Relaxed structures from a DFT study of an adlayer of hfac on Cu(111)

They can include metastable forms and reference structures, such as a clean host or a free molecule. Learned potentials proposed many of the starting structures, and made any amorphous part.

A slab (C20Cu100F24H4O8), relaxed in rev-vdW-DF2 with the first 50 atoms held:
156
Lattice="12.7551 0 0 -6.3776 11.0463 0 0 0 27.5" pbc="T T F"
Cu 1.275 0.736 6
Cu 3.826 0.736 6
Cu 6.378 0.736 6
Cu 8.929 0.736 6
Cu 11.48 0.736 6
Cu 0 2.946 6
Cu 2.551 2.946 6
Cu 5.102 2.946 6
Cu 7.653 2.946 6
Cu 10.204 2.946 6
Cu -1.276 5.155 6
Cu 1.275 5.155 6
Cu 3.826 5.155 6
Cu 6.378 5.155 6
Cu 8.929 5.155 6
Cu -2.551 7.364 6
Cu 0 7.364 6
Cu 2.551 7.364 6
Cu 5.102 7.364 6
Cu 7.653 7.364 6
Cu -3.827 9.573 6
Cu -1.276 9.573 6
Cu 1.275 9.573 6
Cu 3.826 9.573 6
Cu 6.378 9.573 6
Cu 0 0 8.083
Cu 2.551 0 8.083
Cu 5.102 0 8.083
Cu 7.653 0 8.083
Cu 10.204 0 8.083
Cu -1.276 2.209 8.083
Cu 1.276 2.209 8.083
Cu 3.826 2.209 8.083
Cu 6.378 2.209 8.083
Cu 8.929 2.209 8.083
Cu -2.551 4.418 8.083
Cu 0 4.418 8.083
Cu 2.551 4.418 8.083
Cu 5.102 4.418 8.083
Cu 7.653 4.418 8.083
Cu -3.827 6.628 8.083
Cu -1.276 6.628 8.083
Cu 1.275 6.628 8.083
Cu 3.826 6.628 8.083
Cu 6.378 6.628 8.083
Cu -5.102 8.837 8.083
Cu -2.551 8.837 8.083
Cu 0 8.837 8.083
Cu 2.551 8.837 8.083
Cu 5.102 8.837 8.083
Cu 0.007 1.469 10.142
Cu 7.65 1.463 10.134
Cu 10.187 1.47 10.131
Cu -1.276 3.7 10.14
Cu 1.268 3.681 10.124
Cu 3.835 3.687 10.135
Cu 6.367 3.695 10.141
Cu -0.016 5.908 10.144
Cu 2.556 5.889 10.136
Cu -3.84 8.113 10.15
Cu 2.534 10.306 10.135
Cu 5.109 10.305 10.141
Cu 2.534 1.457 10.15
Cu 5.101 1.485 10.152
Cu 8.93 3.709 10.153
Cu -2.562 5.895 10.174
Cu 5.103 5.904 10.176
Cu 7.669 5.888 10.191
Cu -1.274 8.116 10.199
Cu 1.255 8.104 10.171
Cu 3.832 8.083 10.157
Cu 6.358 8.096 10.188
Cu -5.105 10.314 10.172
Cu -2.54 10.293 10.185
Cu -0.013 10.307 10.177
Cu 11.463 0.747 12.149
Cu 2.53 2.949 12.144
Cu 7.662 2.949 12.139
Cu 3.822 9.56 12.143
Cu 3.818 0.754 12.18
Cu 6.351 0.775 12.18
Cu 8.975 0.781 12.181
Cu 5.094 2.913 12.206
Cu 10.22 2.938 12.161
Cu -0.009 2.964 12.175
Cu -1.275 5.105 12.195
Cu 1.281 5.133 12.157
Cu 3.762 5.162 12.189
Cu 6.411 5.172 12.192
Cu 7.645 7.347 12.195
Cu -2.586 7.401 12.178
Cu 2.524 7.35 12.183
Cu 1.279 9.519 12.211
Cu -3.789 9.604 12.218
Cu 6.304 9.601 12.206
Cu 1.282 0.758 12.258
Cu 8.947 5.141 12.343
Cu 5.064 7.343 12.335
Cu 0.011 7.36 12.253
Cu -1.259 9.603 12.374
O 4.981 4.319 13.801
O -5.204 9.231 13.836
O 1.614 10.994 13.772
O -1.116 6.3 13.888
O 0.733 1.141 14.188
O 9.021 4.873 14.383
O 4.696 7.249 14.407
O -1.037 9.965 14.547
F 4.127 10.696 15.025
F 9.739 1.688 15.132
C 4.729 4.284 15.067
F 1.393 5.559 15.123
C -0.964 5.894 15.102
C -5.131 9.367 15.116
C 1.762 10.974 15.056
F 5.559 2.052 15.196
F 3.395 2.333 15.181
C 0.768 0.742 15.379
F 0.659 7.586 15.442
F -3.385 7.811 15.371
C 9.6 4.769 15.487
C 4.51 6.72 15.528
F 7.338 7.032 15.469
C 9.507 0.412 15.552
C 4.568 2.866 15.632
C 0.392 6.287 15.705
C -0.507 10.184 15.656
C -4.641 8.091 15.809
F 0.564 3.064 15.923
C -1.854 5.172 15.874
C 4.525 5.358 15.909
C -5.381 10.492 15.878
C 0.813 10.598 15.975
F 7.684 3.489 16.167
F 3.065 8.416 16.373
C 0.549 1.833 16.461
C 8.739 4.178 16.642
F -2.668 10.397 16.645
C 4.195 7.731 16.666
F 5.197 8.631 16.794
F 9.624 0.383 16.886
H -1.551 4.938 16.893
C -1.416 9.968 16.901
F 4.551 2.815 16.974
H 4.33 5.134 16.955
F 0.479 6.1 17.034
H -5.317 10.383 16.959
H 1.076 10.667 17.026
F -0.648 1.66 17.075
F -4.611 8.171 17.15
F -1.475 8.652 17.224
F 1.505 1.781 17.419
F 9.45 3.356 17.446
F 8.259 5.181 17.421
F 4.014 7.151 17.873
F -0.98 10.631 17.997

A slab (C20Cu100F24H4O8), relaxed in rev-vdW-DF2 with the first 50 atoms held:
156
Lattice="12.7551 0 0 -6.3776 11.0463 0 0 0 27.5" pbc="T T F"
Cu 1.275 0.736 6
Cu 3.826 0.736 6
Cu 6.378 0.736 6
Cu 8.929 0.736 6
Cu 11.48 0.736 6
Cu 0 2.946 6
Cu 2.551 2.946 6
Cu 5.102 2.946 6
Cu 7.653 2.946 6
Cu 10.204 2.946 6
Cu -1.276 5.155 6
Cu 1.275 5.155 6
Cu 3.826 5.155 6
Cu 6.378 5.155 6
Cu 8.929 5.155 6
Cu -2.551 7.364 6
Cu 0 7.364 6
Cu 2.551 7.364 6
Cu 5.102 7.364 6
Cu 7.653 7.364 6
Cu -3.827 9.573 6
Cu -1.276 9.573 6
Cu 1.275 9.573 6
Cu 3.826 9.573 6
Cu 6.378 9.573 6
Cu 0 0 8.083
Cu 2.551 0 8.083
Cu 5.102 0 8.083
Cu 7.653 0 8.083
Cu 10.204 0 8.083
Cu -1.276 2.209 8.083
Cu 1.276 2.209 8.083
Cu 3.826 2.209 8.083
Cu 6.378 2.209 8.083
Cu 8.929 2.209 8.083
Cu -2.551 4.418 8.083
Cu 0 4.418 8.083
Cu 2.551 4.418 8.083
Cu 5.102 4.418 8.083
Cu 7.653 4.418 8.083
Cu -3.827 6.628 8.083
Cu -1.276 6.628 8.083
Cu 1.275 6.628 8.083
Cu 3.826 6.628 8.083
Cu 6.378 6.628 8.083
Cu -5.102 8.837 8.083
Cu -2.551 8.837 8.083
Cu 0 8.837 8.083
Cu 2.551 8.837 8.083
Cu 5.102 8.837 8.083
Cu 5.107 1.471 10.136
Cu 7.653 1.464 10.136
Cu 3.804 3.689 10.144
Cu 6.375 3.69 10.124
Cu 5.087 5.883 10.14
Cu 7.66 5.888 10.142
Cu -3.819 8.098 10.141
Cu 6.372 8.118 10.131
Cu -5.108 10.327 10.135
Cu 2.535 10.314 10.141
Cu 5.109 10.319 10.134
Cu -0.004 1.487 10.177
Cu 2.539 1.489 10.17
Cu 10.193 1.468 10.153
Cu -1.255 3.681 10.185
Cu 1.263 3.674 10.2
Cu 8.934 3.705 10.15
Cu -2.556 5.893 10.172
Cu -0.017 5.898 10.15
Cu 2.543 5.9 10.174
Cu -1.281 8.121 10.188
Cu 1.287 8.089 10.191
Cu 3.804 8.087 10.153
Cu -2.533 10.315 10.158
Cu -0.011 10.304 10.176
Cu 7.64 2.964 12.144
Cu 7.636 7.375 12.15
Cu -3.818 9.586 12.143
Cu 3.828 9.566 12.138
Cu 11.433 0.742 12.182
Cu 1.326 0.762 12.209
Cu 3.825 0.769 12.183
Cu 6.34 0.79 12.19
Cu 8.952 0.761 12.206
Cu 10.184 2.946 12.18
Cu 5.123 2.954 12.158
Cu -1.283 5.108 12.217
Cu 1.227 5.169 12.179
Cu 3.871 5.181 12.195
Cu 6.358 5.155 12.175
Cu -2.612 7.416 12.205
Cu 0.01 7.382 12.196
Cu 5.117 7.356 12.16
Cu 1.277 9.538 12.191
Cu 6.363 9.512 12.181
Cu 2.56 2.941 12.252
Cu 8.913 5.14 12.258
Cu 2.573 7.358 12.341
Cu -1.277 9.619 12.336
Cu -0.016 2.918 12.375
O 7.678 0.163 13.803
O -1.658 6.528 13.831
O -6.18 10.792 13.768
O 2.912 4.463 13.891
O 8.315 5.435 14.19
O 2.844 7.447 14.378
O -1.38 9.992 14.411
O -0.216 2.565 14.543
F -4.643 8.779 15.024
C 7.58 0.405 15.067
F 4.819 2.671 15.127
C 3.344 4.538 15.104
C -1.74 6.404 15.112
F 5.968 8.407 15.13
C -6.079 10.678 15.052
F 9.927 0.816 15.192
F 8.591 2.541 15.177
F 2.698 2.284 15.446
C 8.678 5.612 15.38
F 0.481 5.672 15.367
C 3.225 6.999 15.484
F 0.137 7.822 15.464
C 6.95 9.254 15.549
C -1.015 10.422 15.53
C 8.725 1.26 15.63
C -0.142 1.995 15.652
C 3.686 3.169 15.708
C -0.39 6.62 15.805
C 6.548 0.048 15.91
F 6.556 4.652 15.928
C 3.525 5.672 15.873
C -2.839 6.063 15.875
C 0.156 0.644 15.969
F 3.387 9.301 16.155
F -3.204 10.831 16.381
C 7.625 5.263 16.464
F -1.403 3.761 16.641
C 3.31 8.044 16.635
C -2.047 10.191 16.67
F -2.329 8.874 16.796
C -0.406 2.891 16.896
H 3.882 5.528 16.891
F 7.034 9.17 16.884
H 6.643 0.333 16.954
H 0.233 0.383 17.021
F 8.762 1.301 16.972
F 3.891 3.189 17.037
H -2.714 6.069 16.956
F 7.195 6.388 17.088
F -0.443 6.555 17.145
F 0.705 3.599 17.218
F 8.143 4.449 17.414
F 4.375 7.836 17.442
F 2.198 7.967 17.411
F -1.632 10.633 17.877
F -0.762 2.182 17.993

A slab (C20Cu100F24H4O8), relaxed in rev-vdW-DF2 with the first 50 atoms held:
156
Lattice="12.7551 0 0 -6.3776 11.0463 0 0 0 27.5" pbc="T T F"
Cu 1.275 0.736 6
Cu 3.826 0.736 6
Cu 6.378 0.736 6
Cu 8.929 0.736 6
Cu 11.48 0.736 6
Cu 0 2.946 6
Cu 2.551 2.946 6
Cu 5.102 2.946 6
Cu 7.653 2.946 6
Cu 10.204 2.946 6
Cu -1.276 5.155 6
Cu 1.275 5.155 6
Cu 3.826 5.155 6
Cu 6.378 5.155 6
Cu 8.929 5.155 6
Cu -2.551 7.364 6
Cu 0 7.364 6
Cu 2.551 7.364 6
Cu 5.102 7.364 6
Cu 7.653 7.364 6
Cu -3.827 9.573 6
Cu -1.276 9.573 6
Cu 1.275 9.573 6
Cu 3.826 9.573 6
Cu 6.378 9.573 6
Cu 0 0 8.083
Cu 2.551 0 8.083
Cu 5.102 0 8.083
Cu 7.653 0 8.083
Cu 10.204 0 8.083
Cu -1.276 2.209 8.083
Cu 1.276 2.209 8.083
Cu 3.826 2.209 8.083
Cu 6.378 2.209 8.083
Cu 8.929 2.209 8.083
Cu -2.551 4.418 8.083
Cu 0 4.418 8.083
Cu 2.551 4.418 8.083
Cu 5.102 4.418 8.083
Cu 7.653 4.418 8.083
Cu -3.827 6.628 8.083
Cu -1.276 6.628 8.083
Cu 1.275 6.628 8.083
Cu 3.826 6.628 8.083
Cu 6.378 6.628 8.083
Cu -5.102 8.837 8.083
Cu -2.551 8.837 8.083
Cu 0 8.837 8.083
Cu 2.551 8.837 8.083
Cu 5.102 8.837 8.083
Cu 0.009 1.468 10.142
Cu 7.652 1.463 10.134
Cu 10.188 1.47 10.131
Cu -1.275 3.7 10.14
Cu 1.269 3.681 10.123
Cu 3.836 3.687 10.136
Cu 6.369 3.695 10.141
Cu -0.014 5.908 10.144
Cu 2.558 5.889 10.136
Cu -3.839 8.113 10.149
Cu 2.536 10.306 10.136
Cu 5.111 10.305 10.141
Cu 2.536 1.457 10.151
Cu 5.102 1.485 10.152
Cu 8.931 3.709 10.153
Cu -2.56 5.895 10.173
Cu 5.105 5.904 10.177
Cu 7.671 5.888 10.193
Cu -1.272 8.115 10.198
Cu 1.257 8.104 10.172
Cu 3.834 8.083 10.157
Cu 6.359 8.096 10.189
Cu -5.104 10.314 10.172
Cu -2.538 10.293 10.184
Cu -0.011 10.306 10.177
Cu 11.466 0.747 12.149
Cu 2.533 2.948 12.144
Cu 7.665 2.949 12.139
Cu 3.825 9.559 12.143
Cu 3.821 0.754 12.18
Cu 6.354 0.775 12.179
Cu 8.978 0.782 12.182
Cu 5.096 2.913 12.205
Cu 10.223 2.938 12.16
Cu -0.006 2.963 12.174
Cu -1.272 5.105 12.194
Cu 1.284 5.133 12.156
Cu 3.765 5.162 12.19
Cu 6.415 5.172 12.194
Cu 7.648 7.347 12.198
Cu -2.583 7.402 12.176
Cu 2.528 7.35 12.182
Cu 1.283 9.521 12.212
Cu -3.784 9.605 12.217
Cu 6.308 9.601 12.208
Cu 1.284 0.758 12.259
Cu 8.951 5.141 12.344
Cu 5.067 7.343 12.338
Cu 0.014 7.361 12.254
Cu -1.255 9.603 12.374
O 4.991 4.315 13.801
O -5.191 9.218 13.833
O 1.635 10.987 13.777
O -1.088 6.299 13.885
O 0.756 1.132 14.195
O 9.056 4.868 14.384
O 4.709 7.242 14.415
O -1.012 9.958 14.555
F 4.15 10.676 15.026
F 9.772 1.672 15.13
C 4.753 4.277 15.069
F 1.426 5.546 15.114
C -0.928 5.89 15.098
C -5.107 9.353 15.113
C 1.787 10.964 15.06
F 5.598 2.05 15.192
F 3.432 2.316 15.185
C 0.8 0.729 15.384
F 0.702 7.577 15.425
F -3.359 7.798 15.361
C 9.639 4.761 15.487
C 4.536 6.711 15.536
F 7.364 7.017 15.462
C 9.535 0.398 15.552
C 4.603 2.856 15.633
C 0.431 6.282 15.695
C -0.479 10.171 15.664
C -4.615 8.075 15.802
F 0.607 3.05 15.938
C -1.814 5.164 15.871
C 4.557 5.348 15.916
C -5.346 10.478 15.878
C 0.841 10.585 15.98
F 7.726 3.477 16.17
F 3.093 8.396 16.409
C 0.586 1.817 16.471
C 8.781 4.168 16.643
C 4.233 7.72 16.681
F -2.637 10.377 16.662
F 5.23 8.627 16.791
F 9.654 0.371 16.887
H -1.507 4.927 16.888
C -1.385 9.944 16.91
F 4.592 2.804 16.975
H 4.373 5.122 16.962
F 0.52 6.1 17.024
H -5.274 10.367 16.958
H 1.107 10.651 17.031
F -0.613 1.646 17.082
F -4.581 8.153 17.143
F -1.443 8.625 17.22
F 1.539 1.756 17.43
F 9.495 3.348 17.446
F 8.301 5.171 17.422
F 4.08 7.138 17.89
F -0.945 10.597 18.01

A slab (C20Cu100F24H4O8), relaxed in rev-vdW-DF2 with the first 50 atoms held:
156
Lattice="12.7551 0 0 -6.3776 11.0463 0 0 0 27.5" pbc="T T F"
Cu 1.275 0.736 6
Cu 3.826 0.736 6
Cu 6.378 0.736 6
Cu 8.929 0.736 6
Cu 11.48 0.736 6
Cu 0 2.946 6
Cu 2.551 2.946 6
Cu 5.102 2.946 6
Cu 7.653 2.946 6
Cu 10.204 2.946 6
Cu -1.276 5.155 6
Cu 1.275 5.155 6
Cu 3.826 5.155 6
Cu 6.378 5.155 6
Cu 8.929 5.155 6
Cu -2.551 7.364 6
Cu 0 7.364 6
Cu 2.551 7.364 6
Cu 5.102 7.364 6
Cu 7.653 7.364 6
Cu -3.827 9.573 6
Cu -1.276 9.573 6
Cu 1.275 9.573 6
Cu 3.826 9.573 6
Cu 6.378 9.573 6
Cu 0 0 8.083
Cu 2.551 0 8.083
Cu 5.102 0 8.083
Cu 7.653 0 8.083
Cu 10.204 0 8.083
Cu -1.276 2.209 8.083
Cu 1.276 2.209 8.083
Cu 3.826 2.209 8.083
Cu 6.378 2.209 8.083
Cu 8.929 2.209 8.083
Cu -2.551 4.418 8.083
Cu 0 4.418 8.083
Cu 2.551 4.418 8.083
Cu 5.102 4.418 8.083
Cu 7.653 4.418 8.083
Cu -3.827 6.628 8.083
Cu -1.276 6.628 8.083
Cu 1.275 6.628 8.083
Cu 3.826 6.628 8.083
Cu 6.378 6.628 8.083
Cu -5.102 8.837 8.083
Cu -2.551 8.837 8.083
Cu 0 8.837 8.083
Cu 2.551 8.837 8.083
Cu 5.102 8.837 8.083
Cu 0.009 1.468 10.143
Cu 5.102 1.485 10.15
Cu 7.653 1.462 10.135
Cu 10.188 1.468 10.132
Cu -1.274 3.698 10.14
Cu 1.27 3.68 10.123
Cu 3.837 3.686 10.135
Cu 6.37 3.693 10.141
Cu -0.013 5.908 10.144
Cu 2.558 5.888 10.135
Cu -3.838 8.112 10.148
Cu 2.536 10.305 10.137
Cu 5.111 10.304 10.141
Cu 2.536 1.456 10.151
Cu 8.932 3.708 10.154
Cu -2.56 5.894 10.173
Cu 5.106 5.903 10.177
Cu 7.671 5.886 10.192
Cu -1.271 8.114 10.197
Cu 1.257 8.104 10.174
Cu 3.835 8.082 10.157
Cu 6.36 8.095 10.189
Cu -5.103 10.314 10.173
Cu -2.538 10.292 10.183
Cu -0.01 10.305 10.176
Cu 11.468 0.745 12.149
Cu 2.535 2.947 12.144
Cu 7.667 2.946 12.141
Cu 3.828 9.557 12.143
Cu 3.823 0.751 12.179
Cu 6.356 0.772 12.175
Cu 8.977 0.78 12.185
Cu 5.098 2.909 12.203
Cu 10.224 2.936 12.162
Cu -0.005 2.962 12.174
Cu -1.271 5.102 12.194
Cu 1.287 5.131 12.154
Cu 3.767 5.16 12.189
Cu 6.418 5.169 12.195
Cu 2.531 7.349 12.181
Cu 7.65 7.344 12.194
Cu -2.582 7.4 12.175
Cu 1.282 9.521 12.216
Cu -3.783 9.602 12.218
Cu 6.311 9.599 12.208
Cu 1.285 0.757 12.26
Cu 8.953 5.139 12.344
Cu 5.07 7.341 12.339
Cu 0.016 7.36 12.257
Cu -1.254 9.602 12.366
O 5.002 4.315 13.796
O -5.179 9.232 13.834
O 1.676 10.959 13.787
O -1.063 6.303 13.881
O 0.769 1.141 14.198
O 9.084 4.876 14.387
O 4.73 7.24 14.413
O -0.98 9.971 14.566
F 4.19 10.689 15.031
F 9.791 1.677 15.136
C 4.777 4.274 15.066
F 1.456 5.56 15.107
C -0.9 5.897 15.095
C -5.082 9.365 15.113
C 1.823 10.956 15.07
F 5.64 2.056 15.19
F 3.472 2.302 15.181
C 0.826 0.74 15.387
F 0.726 7.589 15.417
F -3.329 7.814 15.353
C 9.667 4.77 15.489
C 4.563 6.708 15.535
F 7.396 7.027 15.457
C 9.568 0.401 15.559
C 4.638 2.853 15.63
C 0.459 6.293 15.689
C -0.448 10.18 15.675
C -4.585 8.087 15.798
F 0.667 3.064 15.941
C -1.784 5.172 15.871
C 4.587 5.345 15.915
C -5.313 10.49 15.88
C 0.874 10.591 15.993
F 7.747 3.503 16.181
F 3.123 8.394 16.408
C 0.621 1.83 16.472
C 8.81 4.184 16.649
C 4.263 7.718 16.679
F -2.606 10.39 16.671
F 5.26 8.625 16.788
F 9.691 0.376 16.894
H -1.475 4.937 16.887
C -1.355 9.956 16.921
F 4.625 2.8 16.971
H 4.413 5.12 16.963
F 0.551 6.112 17.018
H -5.231 10.38 16.959
H 1.138 10.665 17.044
F -0.587 1.68 17.071
F -4.548 8.161 17.138
F -1.416 8.636 17.23
F 1.564 1.754 17.441
F 9.522 3.356 17.448
F 8.344 5.191 17.432
F 4.11 7.137 17.889
F -0.915 10.607 18.022

A slab (C25Cu100F30H5O10), relaxed in rev-vdW-DF2 with the first 50 atoms held:
170
Lattice="12.7551 0 0 -6.3776 11.0463 0 0 0 27.5" pbc="T T F"
Cu 1.275 0.736 6
Cu 3.826 0.736 6
Cu 6.378 0.736 6
Cu 8.929 0.736 6
Cu 11.48 0.736 6
Cu 0 2.946 6
Cu 2.551 2.946 6
Cu 5.102 2.946 6
Cu 7.653 2.946 6
Cu 10.204 2.946 6
Cu -1.276 5.155 6
Cu 1.275 5.155 6
Cu 3.826 5.155 6
Cu 6.378 5.155 6
Cu 8.929 5.155 6
Cu -2.551 7.364 6
Cu 0 7.364 6
Cu 2.551 7.364 6
Cu 5.102 7.364 6
Cu 7.653 7.364 6
Cu -3.827 9.573 6
Cu -1.276 9.573 6
Cu 1.275 9.573 6
Cu 3.826 9.573 6
Cu 6.378 9.573 6
Cu 0 0 8.083
Cu 2.551 0 8.083
Cu 5.102 0 8.083
Cu 7.653 0 8.083
Cu 10.204 0 8.083
Cu -1.276 2.209 8.083
Cu 1.276 2.209 8.083
Cu 3.826 2.209 8.083
Cu 6.378 2.209 8.083
Cu 8.929 2.209 8.083
Cu -2.551 4.418 8.083
Cu 0 4.418 8.083
Cu 2.551 4.418 8.083
Cu 5.102 4.418 8.083
Cu 7.653 4.418 8.083
Cu -3.827 6.628 8.083
Cu -1.276 6.628 8.083
Cu 1.275 6.628 8.083
Cu 3.826 6.628 8.083
Cu 6.378 6.628 8.083
Cu -5.102 8.837 8.083
Cu -2.551 8.837 8.083
Cu 0 8.837 8.083
Cu 2.551 8.837 8.083
Cu 5.102 8.837 8.083
Cu 10.205 1.475 10.122
Cu 1.266 3.709 10.148
Cu 3.818 3.675 10.117
Cu -2.54 5.879 10.142
Cu 5.095 5.881 10.132
Cu -1.272 8.11 10.126
Cu 1.272 8.118 10.138
Cu 3.822 8.1 10.127
Cu 0.021 1.47 10.163
Cu 2.52 1.467 10.164
Cu 5.117 1.457 10.155
Cu 7.638 1.492 10.223
Cu -1.279 3.69 10.15
Cu 6.393 3.679 10.174
Cu 8.902 3.668 10.162
Cu -0.004 5.897 10.179
Cu 2.516 5.89 10.169
Cu 7.643 5.908 10.173
Cu -3.846 8.107 10.155
Cu 6.392 8.11 10.156
Cu -5.104 10.335 10.19
Cu -2.563 10.296 10.156
Cu 0.004 10.33 10.186
Cu 2.544 10.316 10.174
Cu 5.096 10.295 10.151
Cu 3.785 0.744 12.142
Cu 11.514 0.727 12.148
Cu 5.038 2.955 12.144
Cu 10.277 2.995 12.15
Cu -2.551 7.349 12.143
Cu 2.556 7.322 12.149
Cu 5.11 7.338 12.147
Cu 8.972 0.696 12.184
Cu 0.012 2.927 12.165
Cu 2.533 2.951 12.16
Cu 3.814 5.143 12.161
Cu 6.334 5.188 12.223
Cu 8.943 5.189 12.166
Cu -0.012 7.361 12.16
Cu -3.822 9.587 12.222
Cu -1.343 9.573 12.186
Cu 1.295 9.616 12.204
Cu 3.902 9.584 12.219
Cu 6.361 9.577 12.198
Cu 6.33 0.76 12.314
Cu 7.579 3.03 12.325
Cu 1.252 5.145 12.305
Cu -1.302 5.171 12.268
Cu 7.647 7.325 12.272
Cu 1.261 0.737 12.452
O 9.087 2.212 13.634
O 2.834 8.686 13.8
O 0.091 8.795 13.784
O -4.885 8.708 13.898
O 0.244 5.156 14.134
O 6.88 3.868 14.222
O 6.681 0.58 14.285
F 3.86 0.452 14.505
O 1.097 0.741 14.63
F 4.67 2.458 14.801
F 2.932 5.485 14.774
F 10.946 0.602 14.912
C 9.254 2.3 14.921
F -1.187 2.672 14.882
F 2.308 3.392 14.873
F -1.764 7.267 15.05
F 4.824 7.394 14.954
C 0.251 8.44 15.015
C 2.69 8.38 15.034
F 7.945 6.363 15.132
C -4.851 8.753 15.187
C 4.647 1.212 15.338
C 6.071 0.65 15.402
C 10.623 1.827 15.39
C 7.251 3.622 15.399
C 0.65 4.978 15.353
C 2.133 4.609 15.461
C 1.214 0.148 15.723
C -1.081 8.221 15.73
C 1.455 8.194 15.663
F -1.857 9.33 15.7
C 8.386 2.892 15.805
C 4.011 8.118 15.784
O -2.365 4.902 15.946
C 7.918 7.424 15.966
C -4.897 9.843 16.021
F 5.426 4.995 16.106
F 4.672 9.244 16.083
O 2.407 10.855 16.115
F 4.01 1.276 16.506
C -0.038 4.974 16.544
C 6.388 4.186 16.563
C 6.538 0.322 16.67
F 10.724 1.834 16.721
F 2.621 4.535 16.706
F 6.81 7.342 16.736
H 1.436 7.898 16.711
C -1.454 4.914 16.767
F -3.783 7.344 16.804
F 0.753 2.234 16.865
H 8.627 2.87 16.865
F 3.82 7.413 16.911
C 1.496 10.982 16.939
F -0.944 7.851 17.012
C 0.956 0.927 17.06
H -4.844 9.607 17.084
F 5.792 3.173 17.248
H 0.575 4.857 17.436
H 5.852 0.433 17.506
F 7.149 4.848 17.454
F -0.132 0.401 17.674
F 1.984 0.787 17.932
C -1.815 4.782 18.288
C 1.861 10.761 18.435
F 9.626 4.581 18.468
F 2.84 9.846 18.562
F -1.153 3.742 18.86
F 8.682 0.882 18.97
F -1.464 5.904 18.968
F 0.804 10.344 19.176
